Relaxed point defects in Cd5Sn3Ge2N10 (I-4)

Each is one defect in a periodic cell, named by the atoms that it adds and removes. Nearby atoms may have rearranged, and its site needn't be the most stable one. Unless it was free, the lattice is the bulk crystal's, which may come from another functional.

Cd in place of one N atom (Cd31Ge12N59Sn18, charge +1), loosely relaxed in r2SCAN:
120
Lattice="-11.2063 0 0 0 -11.2063 0 -5.6031 -5.6031 13.8974" pbc="T T T"
Cd -0.05 -11.168 0.023
Sn -7.946 -10.12 0.048
Cd -6.735 -2.263 0.08
Sn -3.313 -1.122 0.077
N -10.76 -7.23 1.056
N -4.12 -4.707 1.128
N -11.625 -4.039 1.084
N -6.393 -9.365 1.225
N -7.061 -6.355 1.183
N -8.628 -2.644 1.234
N -1.834 -11.665 1.349
N -9.4 -10.868 1.286
N -4.856 -1.806 1.259
Cd -2.93 -8.36 1.354
Cd -10.162 -9.006 2.333
Ge -6.741 -7.841 2.277
Sn -11.2 -5.641 2.277
Cd -7.835 -4.503 2.283
Ge -4.487 -3.291 2.321
Ge -8.988 -1.171 2.337
Cd -5.615 -11.193 2.37
Cd -1.078 -2.321 2.368
Ge -2.278 -10.339 2.601
Cd -3.597 -6.162 2.66
N -5.208 -7.501 3.347
N -7.483 -12 3.399
N -8.227 -8.203 3.357
N -5.967 -3.774 3.373
N -2.966 -3.069 3.415
N -10.443 -1.563 3.449
N -11.946 -9.814 3.541
N -1.582 -6.038 3.536
N -9.604 -5.22 3.488
N -3.804 -10.668 3.654
Cd -7.872 -10.093 4.554
Sn -4.484 -8.978 4.633
Sn -6.744 -2.302 4.603
Sn -11.135 -11.294 4.707
Cd -12.324 -7.918 4.716
Sn -8.914 -6.75 4.659
Cd -5.652 -5.585 4.709
Sn -2.23 -4.476 4.749
Cd -10.055 -3.39 4.702
Cd -3.333 -12.51 4.766
N -5.243 -12.87 5.83
N -6.06 -9.595 5.771
N -10.419 -7.506 5.843
N -12.663 -12.014 5.879
N -9.645 -10.494 5.873
N -3.02 -8.237 5.867
N -7.459 -5.981 5.904
N -3.76 -5.254 5.883
N -11.921 -3.77 5.917
N -8.197 -2.999 5.885
Cd -13.422 -10.125 6.89
Ge -10.049 -8.997 6.93
Ge -12.298 -13.472 6.983
Cd -8.935 -12.345 6.98
Sn -5.621 -11.209 6.957
Cd -6.719 -7.832 6.995
Ge -3.373 -6.751 6.955
Cd -11.162 -5.657 6.962
Ge -7.831 -4.477 6.975
Cd -4.494 -3.413 7.022
N -13.809 -13.822 8.033
N -10.812 -13.063 8.033
N -11.573 -9.374 7.953
N -8.583 -8.604 8.024
N -4.852 -7.089 8.05
N -13.062 -6.386 8
N -9.331 -4.848 8.038
N -3.987 -10.782 8.118
N -6.361 -4.112 8.081
N -7.191 -11.616 8.194
Sn -10.061 -14.543 9.235
Cd -11.207 -11.193 9.219
Sn -12.327 -7.911 9.18
Cd -8.914 -6.728 9.207
Cd -13.435 -4.51 9.191
Cd -6.698 -13.474 9.343
Sn -14.5 -12.324 9.27
Sn -7.885 -10.05 9.309
Cd -4.461 -8.921 9.283
Sn -5.594 -5.604 9.272
N -10.784 -7.229 10.342
N -11.604 -15.211 10.414
N -15.27 -4.865 10.44
N -8.609 -13.82 10.502
N -4.782 -13.079 10.477
N -13.038 -11.535 10.493
N -9.406 -10.793 10.467
N -6.366 -9.245 10.45
N -13.788 -8.566 10.479
N -7.104 -6.31 10.477
Cd -5.48 -11.096 11.407
Ge -15.617 -14.59 11.53
Cd -12.355 -13.392 11.504
Ge -8.949 -12.275 11.498
Cd -7.814 -15.671 11.564
Ge -13.419 -10.043 11.569
Cd -10.09 -8.966 11.591
Ge -6.741 -7.787 11.57
Cd -14.591 -6.725 11.552
Sn -11.224 -5.666 11.556
N -7.374 -11.778 12.387
N -5.919 -14.948 12.584
N -14.147 -14.23 12.649
N -10.431 -12.617 12.625
N -14.914 -10.416 12.644
N -8.241 -8.146 12.645
N -11.956 -9.67 12.681
N -5.251 -7.407 12.652
N -12.818 -6.036 12.783
N -9.596 -5.204 12.764
Cd -10.502 -14.584 13.53
Sn -6.641 -13.292 13.579
Cd -14.5 -12.317 13.797
Cd -7.855 -10.066 13.765
Sn -15.693 -8.912 13.835
Sn -11.202 -11.162 13.869

Cd in place of one N atom (Cd31Ge12N59Sn18, charge +3), relaxed in r2SCAN:
120
Lattice="-11.2063 0 0 0 -11.2063 0 -5.6031 -5.6031 13.8974" pbc="T T T"
Sn -3.291 -1.136 0.025
Sn -8.05 -10.08 0.107
Cd -4.533 -8.943 0.083
Cd -6.655 -2.261 0.051
N -10.826 -7.069 1.041
N -11.634 -3.934 1.1
N -1.702 -11.536 1.192
N -2.581 -8.566 1.213
N -7.094 -6.401 1.167
N -4.089 -4.853 1.192
N -8.565 -2.717 1.222
N -6.463 -9.389 1.269
N -4.774 -1.863 1.26
Cd -10.517 -10.974 1.643
Cd -5.565 -11.21 2.283
Ge -2.212 -10.047 2.274
Ge -6.721 -7.841 2.306
Cd -3.361 -6.697 2.286
Sn -11.223 -5.508 2.322
Cd -7.755 -4.616 2.327
Ge -4.444 -3.396 2.309
Cd -1.192 -2.265 2.337
Cd -10.083 -8.46 2.518
Ge -8.785 -1.576 2.604
N -11.826 -9.764 3.318
N -5.213 -7.456 3.341
N -3.673 -10.435 3.364
N -5.94 -3.794 3.371
N -2.979 -3.033 3.421
N -10.46 -1.455 3.391
N -7.384 -12.048 3.481
N -8.169 -8.149 3.476
N -1.593 -6.016 3.517
N -9.58 -5.172 3.518
Cd -3.323 -12.322 4.557
Cd -7.834 -10.087 4.586
Sn -4.454 -8.926 4.564
Cd -5.567 -5.643 4.647
Sn -11.184 -11.183 4.736
Cd -12.314 -7.853 4.705
Sn -2.298 -4.497 4.707
Sn -6.601 -2.37 4.689
Sn -8.877 -6.667 4.762
Cd -10.081 -3.417 4.825
N -5.985 -9.618 5.728
N -5.097 -12.826 5.808
N -12.712 -11.951 5.825
N -9.653 -10.442 5.845
N -2.991 -8.228 5.839
N -10.424 -7.471 5.858
N -7.386 -5.954 5.947
N -3.765 -5.247 5.922
N -11.986 -3.729 5.877
N -8.161 -2.99 5.881
Ge -12.344 -13.427 6.943
Cd -8.946 -12.327 6.943
Cd -13.424 -10.074 6.938
Ge -10.045 -8.96 6.95
Sn -5.565 -11.199 6.963
Cd -6.679 -7.86 6.986
Ge -3.365 -6.755 6.964
Cd -11.216 -5.616 6.979
Ge -7.811 -4.466 7.008
Cd -4.459 -3.4 7.045
N -13.805 -13.785 8.043
N -10.835 -13.027 7.968
N -11.549 -9.362 7.985
N -8.565 -8.598 8.033
N -13.068 -6.384 8.026
N -9.344 -4.829 8.032
N -7.19 -11.626 8.125
N -3.961 -10.765 8.144
N -4.836 -7.119 8.072
N -6.346 -4.095 8.104
Sn -10.127 -14.512 9.197
Sn -12.304 -7.891 9.214
Cd -8.951 -6.717 9.226
Cd -13.47 -4.491 9.198
Cd -6.715 -13.452 9.336
Sn -14.476 -12.3 9.302
Cd -11.206 -11.203 9.252
Sn -7.912 -10.107 9.283
Cd -4.455 -8.943 9.34
Sn -5.595 -5.618 9.266
N -11.64 -15.201 10.399
N -8.657 -13.778 10.44
N -6.378 -9.381 10.443
N -10.801 -7.181 10.417
N -4.799 -13.042 10.456
N -13.012 -11.569 10.546
N -9.389 -10.823 10.52
N -13.761 -8.585 10.491
N -7.092 -6.345 10.505
N -15.31 -4.857 10.472
Cd -7.995 -15.636 11.434
Ge -15.654 -14.535 11.508
Cd -5.597 -11.214 11.545
Ge -6.763 -7.916 11.499
Cd -14.516 -6.72 11.508
Cd -12.309 -13.435 11.618
Ge -9.001 -12.323 11.573
Ge -13.408 -10.063 11.586
Cd -10.111 -8.976 11.59
Sn -11.256 -5.587 11.627
N -6.037 -14.83 12.483
N -5.205 -7.533 12.525
N -14.199 -14.224 12.65
N -7.483 -11.946 12.616
N -14.935 -10.427 12.627
N -8.221 -8.2 12.64
N -10.446 -12.718 12.707
N -11.952 -9.7 12.716
N -9.618 -5.181 12.81
N -12.865 -6.005 12.864
Cd -5.944 -5.63 13.113
Sn -6.757 -13.442 13.813
Cd -14.525 -12.308 13.772
Cd -7.877 -10.09 13.804
Sn -15.685 -8.946 13.821
Sn -11.191 -11.21 13.889

Cd in place of one Ge atom (Cd31Ge11N60Sn18, charge -2), relaxed in r2SCAN:
120
Lattice="-11.2063 0 0 0 -11.2063 0 -5.6031 -5.6031 13.8974" pbc="T T T"
Cd -0.016 -11.206 0.004
Sn -7.886 -10.164 0.001
Cd -4.473 -8.935 0.032
Sn -3.325 -1.13 0.048
Cd -6.727 -2.265 0.058
N -6.285 -9.583 1.044
N -7.203 -6.12 0.999
N -10.788 -7.196 1.086
N -11.604 -3.994 1.11
N -2.575 -8.599 1.214
N -4.082 -4.853 1.172
N -8.63 -2.598 1.234
N -4.823 -1.902 1.238
N -1.847 -11.583 1.271
N -9.392 -10.844 1.251
Cd -5.607 -11.23 2.312
Ge -2.248 -10.077 2.33
Cd -10.13 -8.975 2.338
Cd -6.747 -7.83 2.3
Cd -3.331 -6.707 2.285
Sn -11.162 -5.599 2.315
Cd -7.829 -4.48 2.291
Ge -4.455 -3.405 2.303
Cd -1.107 -2.238 2.342
Ge -8.994 -1.12 2.328
N -7.49 -11.985 3.41
N -3.738 -10.446 3.41
N -11.994 -9.706 3.446
N -5.951 -3.77 3.381
N -2.967 -3.043 3.4
N -10.468 -1.489 3.442
N -4.997 -7.335 3.531
N -1.552 -6.016 3.525
N -9.592 -5.162 3.55
N -8.478 -8.269 3.576
Cd -3.341 -12.341 4.55
Sn -11.219 -11.192 4.64
Cd -7.867 -10.089 4.594
Sn -4.414 -8.895 4.623
Sn -6.724 -2.293 4.577
Cd -12.323 -7.866 4.722
Sn -8.988 -6.735 4.743
Cd -5.607 -5.598 4.679
Sn -2.278 -4.501 4.691
Cd -10.087 -3.322 4.707
N -5.18 -12.827 5.751
N -12.721 -11.965 5.832
N -5.986 -9.613 5.753
N -9.739 -10.467 5.872
N -7.473 -5.952 5.926
N -11.979 -3.721 5.885
N -8.187 -2.958 5.876
N -2.958 -8.261 5.965
N -10.502 -7.435 5.988
N -3.732 -5.223 5.951
Ge -12.35 -13.426 6.948
Cd -8.985 -12.311 6.931
Sn -5.592 -11.218 6.944
Cd -6.711 -7.837 6.925
Cd -13.416 -10.13 6.969
Ge -10.089 -8.982 6.962
Ge -3.36 -6.744 6.984
Cd -11.235 -5.564 7.001
Ge -7.842 -4.447 6.964
Cd -4.487 -3.37 6.985
N -13.83 -13.782 8.047
N -10.85 -13.036 8.011
N -11.562 -9.396 8.045
N -8.571 -8.628 8.015
N -9.342 -4.797 8.04
N -7.202 -11.632 8.142
N -4.864 -7.106 8.054
N -13.088 -6.356 8.075
N -6.362 -4.086 8.068
N -4.001 -10.81 8.165
Sn -10.096 -14.505 9.237
Sn -12.322 -7.89 9.211
Cd -8.934 -6.717 9.156
Sn -5.618 -5.606 9.24
Cd -13.474 -4.465 9.225
Cd -6.725 -13.466 9.337
Sn -14.518 -12.333 9.341
Cd -11.205 -11.219 9.3
Sn -7.882 -10.084 9.295
Cd -4.499 -8.947 9.304
N -10.769 -7.183 10.336
N -11.628 -15.19 10.406
N -13.806 -8.595 10.443
N -7.112 -6.362 10.44
N -15.333 -4.852 10.436
N -8.618 -13.824 10.502
N -4.837 -13.081 10.512
N -9.349 -10.837 10.519
N -6.38 -9.333 10.493
N -13.041 -11.581 10.556
Cd -7.836 -15.711 11.538
Cd -14.624 -6.743 11.489
Ge -15.686 -14.602 11.564
Ge -8.971 -12.331 11.589
Cd -5.602 -11.196 11.574
Ge -13.424 -10.043 11.569
Cd -10.062 -8.941 11.554
Ge -6.746 -7.827 11.559
Sn -11.217 -5.619 11.578
Cd -12.315 -13.438 11.667
N -5.985 -14.984 12.615
N -14.201 -14.271 12.643
N -7.456 -11.978 12.644
N -14.953 -10.389 12.603
N -11.918 -9.625 12.599
N -5.253 -7.428 12.62
N -10.438 -12.673 12.688
N -8.219 -8.191 12.658
N -12.868 -6.104 12.677
N -9.581 -5.218 12.738
Sn -6.724 -13.5 13.839
Cd -14.555 -12.335 13.768
Sn -11.217 -11.134 13.843
Cd -7.851 -10.088 13.83
Sn -15.675 -8.903 13.834

Cd in place of one Ge atom (Cd31Ge11N60Sn18, charge -1, atomic moments summing to 0.8 μB), relaxed in r2SCAN:
120
Lattice="-11.2063 0 0 0 -11.2063 0 -5.6031 -5.6031 13.8974" pbc="T T T"
Sn -7.909 -10.162 0.006
Cd -4.471 -8.934 0.039
Cd -6.727 -2.265 0.056
Sn -3.322 -1.131 0.051
N -7.207 -6.121 1.023
N -6.291 -9.598 1.076
N -10.792 -7.195 1.087
N -11.61 -3.99 1.106
N -2.579 -8.597 1.218
N -4.079 -4.854 1.178
N -8.633 -2.59 1.225
N -4.824 -1.906 1.235
N -1.845 -11.582 1.27
N -9.399 -10.841 1.26
Cd -5.6 -11.263 2.33
Ge -2.247 -10.08 2.329
Cd -10.161 -8.98 2.33
Cd -6.737 -7.824 2.301
Cd -3.307 -6.699 2.282
Sn -11.169 -5.593 2.31
Cd -7.834 -4.452 2.29
Ge -4.452 -3.404 2.306
Cd -1.107 -2.237 2.342
Ge -8.997 -1.123 2.33
N -7.49 -11.991 3.41
N -3.739 -10.452 3.405
N -5.952 -3.772 3.378
N -2.967 -3.04 3.401
N -10.468 -1.492 3.443
N -11.999 -9.706 3.451
N -4.991 -7.346 3.51
N -1.548 -6.013 3.53
N -9.59 -5.159 3.535
N -8.479 -8.283 3.551
Cd -3.337 -12.343 4.559
Sn -11.22 -11.197 4.639
Cd -7.863 -10.105 4.599
Sn -4.411 -8.911 4.622
Sn -6.723 -2.297 4.584
Cd -12.325 -7.866 4.724
Sn -8.978 -6.719 4.727
Cd -5.6 -5.594 4.672
Sn -2.277 -4.496 4.692
Cd -10.089 -3.324 4.709
N -5.992 -9.608 5.749
N -5.18 -12.824 5.752
N -12.718 -11.963 5.836
N -9.73 -10.462 5.859
N -7.461 -5.959 5.912
N -3.739 -5.23 5.94
N -11.979 -3.724 5.886
N -8.188 -2.965 5.875
N -2.964 -8.259 5.957
N -10.483 -7.442 5.961
Ge -12.348 -13.428 6.949
Cd -8.984 -12.313 6.93
Sn -5.594 -11.215 6.946
Cd -6.706 -7.835 6.938
Cd -13.418 -10.128 6.97
Ge -10.079 -8.981 6.958
Ge -3.363 -6.744 6.984
Cd -11.229 -5.571 6.992
Ge -7.837 -4.453 6.961
Cd -4.488 -3.371 6.985
N -13.832 -13.782 8.044
N -10.846 -13.036 8.007
N -11.558 -9.39 8.034
N -8.568 -8.627 8.017
N -9.34 -4.806 8.033
N -7.205 -11.631 8.142
N -4.86 -7.104 8.061
N -13.082 -6.358 8.063
N -6.361 -4.089 8.066
N -4.002 -10.805 8.165
Sn -10.091 -14.509 9.229
Sn -12.32 -7.889 9.209
Cd -8.931 -6.718 9.16
Sn -5.616 -5.602 9.248
Cd -13.473 -4.467 9.219
Cd -6.726 -13.467 9.337
Sn -14.519 -12.332 9.337
Cd -11.206 -11.218 9.293
Sn -7.886 -10.086 9.301
Cd -4.497 -8.946 9.312
N -10.769 -7.186 10.342
N -11.628 -15.189 10.398
N -7.114 -6.356 10.446
N -15.326 -4.849 10.441
N -8.622 -13.826 10.505
N -4.836 -13.078 10.514
N -13.04 -11.578 10.55
N -9.357 -10.84 10.523
N -6.382 -9.332 10.496
N -13.8 -8.589 10.451
Cd -7.84 -15.708 11.543
Cd -14.619 -6.737 11.494
Ge -15.683 -14.596 11.566
Ge -8.977 -12.335 11.591
Cd -5.605 -11.196 11.573
Ge -13.424 -10.046 11.57
Cd -10.067 -8.947 11.557
Ge -6.747 -7.824 11.559
Sn -11.218 -5.613 11.57
Cd -12.316 -13.435 11.652
N -5.983 -14.983 12.617
N -7.463 -11.977 12.645
N -14.951 -10.392 12.608
N -11.923 -9.635 12.613
N -5.251 -7.427 12.616
N -14.196 -14.261 12.652
N -10.447 -12.68 12.699
N -8.225 -8.185 12.655
N -12.858 -6.088 12.692
N -9.596 -5.207 12.756
Sn -6.727 -13.498 13.836
Cd -14.565 -12.326 13.77
Cd -7.853 -10.084 13.823
Sn -15.68 -8.901 13.832
Sn -11.211 -11.135 13.854
Cd -5.621 -5.605 13.895

Cd in place of one Sn atom (Cd31Ge12N60Sn17, charge -2), relaxed in r2SCAN:
120
Lattice="-11.2063 0 0 0 -11.2063 0 -5.6031 -5.6031 13.8974" pbc="T T T"
Cd -11.206 -11.206 0.027
Cd -4.507 -8.94 0.044
Cd -6.696 -2.264 0.042
Sn -7.897 -10.091 0.059
Sn -3.309 -1.115 0.057
N -10.781 -7.198 1.102
N -11.631 -4.006 1.101
N -6.378 -9.334 1.234
N -2.633 -8.554 1.173
N -7.102 -6.356 1.188
N -4.102 -4.851 1.188
N -8.569 -2.653 1.171
N -4.825 -1.872 1.234
N -1.848 -11.545 1.258
N -9.357 -10.87 1.259
Cd -5.602 -11.207 2.324
Ge -2.22 -10.015 2.31
Ge -6.737 -7.828 2.304
Cd -3.359 -6.709 2.291
Sn -11.205 -5.602 2.318
Cd -7.843 -4.498 2.292
Ge -4.466 -3.379 2.304
Ge -8.985 -1.195 2.311
Cd -10.115 -9.015 2.364
Cd -1.09 -2.19 2.366
N -11.994 -9.578 3.348
N -10.417 -1.626 3.348
N -7.459 -11.998 3.36
N -3.745 -10.415 3.36
N -8.224 -8.187 3.382
N -5.233 -7.432 3.361
N -5.97 -3.773 3.361
N -2.98 -3.019 3.384
N -1.606 -6.01 3.523
N -9.598 -5.195 3.523
Cd -3.315 -12.308 4.56
Cd -11.203 -11.204 4.635
Cd -7.886 -10.104 4.558
Sn -4.466 -8.916 4.579
Cd -5.602 -5.603 4.631
Sn -6.737 -2.289 4.58
Cd -12.306 -7.889 4.705
Sn -8.916 -6.738 4.684
Sn -2.289 -4.468 4.685
Cd -10.106 -3.316 4.705
N -5.195 -12.813 5.741
N -6.01 -9.597 5.74
N -12.833 -11.997 5.916
N -9.574 -10.412 5.916
N -3.017 -8.225 5.881
N -10.414 -7.459 5.903
N -7.431 -5.971 5.902
N -3.773 -5.235 5.903
N -11.996 -3.746 5.904
N -8.188 -2.98 5.879
Cd -9.016 -12.296 6.897
Sn -5.602 -11.205 6.944
Cd -13.394 -10.116 6.897
Cd -11.205 -5.602 6.941
Ge -12.4 -13.428 6.956
Ge -10.01 -8.983 6.956
Cd -6.709 -7.844 6.974
Ge -3.378 -6.739 6.961
Ge -7.828 -4.467 6.959
Cd -4.495 -3.361 6.973
N -10.869 -13.052 8.006
N -11.541 -9.355 8.005
N -13.077 -6.379 8.03
N -9.334 -4.824 8.029
N -13.858 -13.841 8.095
N -8.553 -8.568 8.097
N -4.85 -7.101 8.076
N -6.355 -4.102 8.075
N -7.2 -11.628 8.159
N -4.007 -10.781 8.162
Sn -10.09 -14.513 9.205
Cd -11.205 -11.204 9.238
Sn -12.32 -7.896 9.206
Cd -8.941 -6.694 9.223
Cd -13.47 -4.51 9.222
Cd -6.726 -13.467 9.332
Sn -14.532 -12.329 9.315
Sn -7.879 -10.081 9.314
Cd -4.479 -8.942 9.334
Sn -5.603 -5.601 9.271
N -11.618 -15.204 10.385
N -10.793 -7.205 10.387
N -8.627 -13.835 10.5
N -4.834 -13.079 10.521
N -13.041 -11.569 10.523
N -9.369 -10.841 10.523
N -6.371 -9.332 10.521
N -13.782 -8.575 10.501
N -7.098 -6.341 10.482
N -15.313 -4.861 10.481
Cd -7.831 -15.69 11.571
Ge -15.674 -14.587 11.58
Cd -12.322 -13.434 11.591
Ge -8.984 -12.342 11.582
Cd -5.603 -11.206 11.581
Ge -13.427 -10.07 11.583
Cd -10.089 -8.977 11.59
Ge -6.737 -7.823 11.58
Cd -14.581 -6.718 11.569
Sn -11.206 -5.601 11.582
N -5.967 -14.973 12.64
N -7.476 -11.976 12.642
N -14.936 -10.435 12.641
N -5.238 -7.437 12.64
N -14.178 -14.232 12.661
N -10.465 -12.701 12.68
N -11.946 -9.71 12.681
N -8.232 -8.179 12.659
N -12.81 -6.015 12.775
N -9.602 -5.188 12.776
Sn -6.727 -13.484 13.849
Cd -14.545 -12.328 13.826
Cd -7.866 -10.082 13.825
Sn -15.685 -8.927 13.848
Sn -11.206 -11.206 13.89

Cd in place of one Sn atom (Cd31Ge12N60Sn17, charge -1, atomic moments summing to 0.8 μB), relaxed in r2SCAN:
120
Lattice="-11.2063 0 0 0 -11.2063 0 -5.6031 -5.6031 13.8974" pbc="T T T"
Cd -11.207 -11.204 0.016
Cd -4.51 -8.941 0.041
Cd -6.701 -2.262 0.049
Sn -7.901 -10.089 0.058
Sn -3.309 -1.117 0.053
N -10.787 -7.203 1.111
N -11.627 -3.995 1.116
N -6.381 -9.336 1.235
N -2.632 -8.556 1.175
N -7.105 -6.357 1.189
N -4.1 -4.849 1.189
N -8.585 -2.646 1.189
N -4.825 -1.87 1.235
N -1.844 -11.547 1.26
N -9.365 -10.862 1.267
Cd -5.602 -11.205 2.315
Ge -2.233 -10.02 2.304
Ge -6.74 -7.829 2.302
Cd -3.364 -6.708 2.287
Sn -11.206 -5.601 2.323
Cd -7.839 -4.5 2.29
Ge -4.466 -3.378 2.302
Ge -8.973 -1.177 2.315
Cd -10.115 -9.006 2.365
Cd -1.101 -2.193 2.361
N -7.459 -11.992 3.373
N -3.744 -10.418 3.368
N -12.006 -9.581 3.36
N -8.229 -8.189 3.384
N -5.236 -7.432 3.359
N -5.968 -3.772 3.36
N -2.979 -3.017 3.386
N -10.415 -1.633 3.365
N -1.61 -6.007 3.52
N -9.594 -5.198 3.522
Cd -3.336 -12.315 4.551
Cd -11.208 -11.192 4.623
Cd -7.872 -10.097 4.559
Sn -4.472 -8.912 4.577
Cd -5.602 -5.604 4.631
Sn -6.731 -2.293 4.579
Cd -12.314 -7.87 4.704
Sn -8.912 -6.738 4.688
Sn -2.293 -4.47 4.686
Cd -10.088 -3.339 4.712
N -5.191 -12.814 5.744
N -6.01 -9.595 5.744
N -12.832 -12 5.903
N -9.58 -10.425 5.904
N -3.017 -8.227 5.876
N -10.418 -7.464 5.895
N -7.43 -5.971 5.904
N -3.773 -5.236 5.905
N -11.989 -3.744 5.893
N -8.182 -2.979 5.88
Cd -9.002 -12.302 6.906
Sn -5.602 -11.204 6.944
Cd -13.4 -10.104 6.903
Cd -11.202 -5.606 6.946
Ge -12.378 -13.441 6.957
Ge -10.022 -8.982 6.951
Cd -6.708 -7.841 6.979
Ge -3.377 -6.74 6.961
Ge -7.825 -4.469 6.961
Cd -4.497 -3.366 6.978
N -10.858 -13.049 8.004
N -11.547 -9.363 7.999
N -13.074 -6.381 8.027
N -9.334 -4.824 8.028
N -13.85 -13.825 8.079
N -3.992 -10.784 8.148
N -8.56 -8.58 8.083
N -4.848 -7.104 8.075
N -6.354 -4.101 8.075
N -7.197 -11.627 8.159
Sn -10.087 -14.515 9.211
Cd -11.203 -11.204 9.248
Sn -12.32 -7.899 9.208
Cd -8.942 -6.7 9.219
Cd -13.469 -4.507 9.214
Cd -6.726 -13.47 9.335
Sn -14.526 -12.328 9.32
Sn -7.882 -10.081 9.317
Cd -4.477 -8.944 9.333
Sn -5.602 -5.603 9.27
N -11.622 -15.204 10.384
N -10.792 -7.208 10.386
N -8.626 -13.832 10.503
N -4.832 -13.076 10.515
N -13.039 -11.569 10.528
N -9.369 -10.839 10.526
N -6.369 -9.333 10.515
N -13.784 -8.578 10.5
N -7.1 -6.344 10.476
N -15.31 -4.856 10.473
Cd -7.832 -15.693 11.566
Ge -15.673 -14.585 11.576
Cd -12.32 -13.435 11.597
Ge -8.983 -12.339 11.586
Cd -5.603 -11.205 11.58
Ge -13.429 -10.069 11.587
Cd -10.091 -8.976 11.598
Ge -6.737 -7.824 11.576
Cd -14.58 -6.716 11.562
Sn -11.209 -5.603 11.581
N -5.967 -14.971 12.635
N -7.473 -11.972 12.646
N -14.938 -10.436 12.648
N -5.237 -7.435 12.636
N -14.181 -14.23 12.662
N -10.463 -12.699 12.684
N -11.951 -9.706 12.69
N -8.228 -8.182 12.659
N -12.814 -6.018 12.778
N -9.602 -5.189 12.774
Sn -6.73 -13.486 13.844
Cd -14.547 -12.331 13.827
Cd -7.864 -10.081 13.828
Sn -15.686 -8.923 13.844
Sn -11.206 -11.206 13.893

Ge in place of one N atom (Cd30Ge13N59Sn18, charge +3), loosely relaxed in r2SCAN:
120
Lattice="-11.2063 0 0 0 -11.2063 0 -5.6031 -5.6031 13.8974" pbc="T T T"
Sn -1.202 -8.172 0.026
Sn -5.662 -5.635 0.012
Cd -11.18 -0.064 0.027
Sn -7.881 -10.104 0.073
Cd -4.524 -8.924 0.104
Cd -6.697 -2.257 0.072
Sn -3.327 -1.021 0.076
N -11.103 -6.667 0.733
N -7.138 -6.369 1.229
N -4.808 -1.88 1.244
N -1.806 -11.606 1.308
N -9.366 -10.866 1.279
N -6.385 -9.358 1.279
N -4.198 -4.904 1.303
N -8.595 -2.631 1.259
N -2.63 -8.66 1.351
Ge -6.742 -7.845 2.325
Cd -7.8 -4.497 2.337
Cd -5.603 -11.221 2.357
Ge -2.23 -10.142 2.416
Cd -3.361 -6.734 2.353
Sn -11.241 -5.258 2.352
Ge -4.5 -3.359 2.369
Cd -1.091 -2.258 2.395
Ge -8.966 -1.149 2.36
Cd -10.019 -9.122 2.514
N -7.471 -11.981 3.421
N -8.249 -8.182 3.4
N -5.247 -7.458 3.383
N -5.972 -3.753 3.421
N -2.952 -3.036 3.384
N -10.455 -1.522 3.44
N -3.737 -10.484 3.455
N -11.934 -9.712 3.457
N -1.571 -5.996 3.495
N -9.573 -5.184 3.515
Cd -3.337 -12.369 4.617
Cd -7.827 -10.086 4.614
Sn -4.483 -8.934 4.607
Cd -5.614 -5.621 4.65
Sn -6.727 -2.277 4.634
Sn -11.188 -11.232 4.676
Cd -12.308 -7.846 4.699
Sn -8.929 -6.72 4.703
Sn -2.287 -4.489 4.706
Cd -10.039 -3.337 4.746
N -5.176 -12.817 5.786
N -12.704 -11.967 5.841
N -9.679 -10.46 5.835
N -6.007 -9.603 5.793
N -3 -8.229 5.854
N -10.433 -7.481 5.878
N -7.443 -5.966 5.908
N -3.773 -5.241 5.887
N -11.951 -3.745 5.85
N -8.178 -2.97 5.908
Ge -12.307 -13.454 6.919
Cd -13.427 -10.095 6.925
Ge -10.061 -8.986 6.939
Ge -3.36 -6.735 6.935
Cd -11.188 -5.603 6.947
Cd -8.953 -12.309 6.954
Sn -5.584 -11.213 6.986
Cd -6.718 -7.825 6.983
Ge -7.822 -4.469 6.978
Cd -4.505 -3.394 6.981
N -13.798 -13.848 7.98
N -10.829 -13.04 7.993
N -11.559 -9.382 7.995
N -8.581 -8.626 8.033
N -4.844 -7.069 8.031
N -13.062 -6.378 7.998
N -9.333 -4.834 8.031
N -6.352 -4.097 8.085
N -7.188 -11.631 8.186
N -3.98 -10.804 8.207
Sn -10.096 -14.53 9.204
Cd -11.171 -11.205 9.25
Cd -4.391 -8.845 9.233
Sn -12.299 -7.876 9.185
Cd -8.911 -6.719 9.182
Cd -13.456 -4.515 9.187
Sn -14.404 -12.392 9.257
Sn -7.897 -10.082 9.309
Sn -5.575 -5.589 9.263
Cd -6.723 -13.482 9.35
N -11.637 -15.192 10.383
N -6.353 -9.28 10.431
N -10.773 -7.168 10.357
N -8.638 -13.835 10.496
N -4.761 -13.115 10.459
N -13 -11.578 10.534
N -13.746 -8.568 10.495
N -7.07 -6.35 10.458
N -15.28 -4.863 10.481
N -9.346 -10.823 10.58
Cd -5.172 -11.029 11.026
Cd -7.846 -15.719 11.501
Cd -10.131 -8.93 11.521
Ge -6.703 -7.814 11.55
Ge -15.643 -14.598 11.582
Cd -12.341 -13.459 11.615
Ge -9.056 -12.377 11.575
Ge -13.345 -10.049 11.571
Cd -14.543 -6.714 11.556
Sn -11.205 -5.584 11.579
N -5.945 -15.06 12.625
N -8.241 -8.053 12.613
N -14.2 -14.229 12.716
N -10.497 -12.723 12.714
N -14.84 -10.424 12.661
N -11.903 -9.689 12.711
N -5.218 -7.476 12.65
N -9.602 -16.327 12.784
N -7.615 -12.224 12.784
N -12.796 -6.025 12.795
Ge -6.283 -11.068 13.351
Cd -14.528 -12.353 13.859
Cd -8.376 -9.743 13.86
Sn -15.637 -8.916 13.869
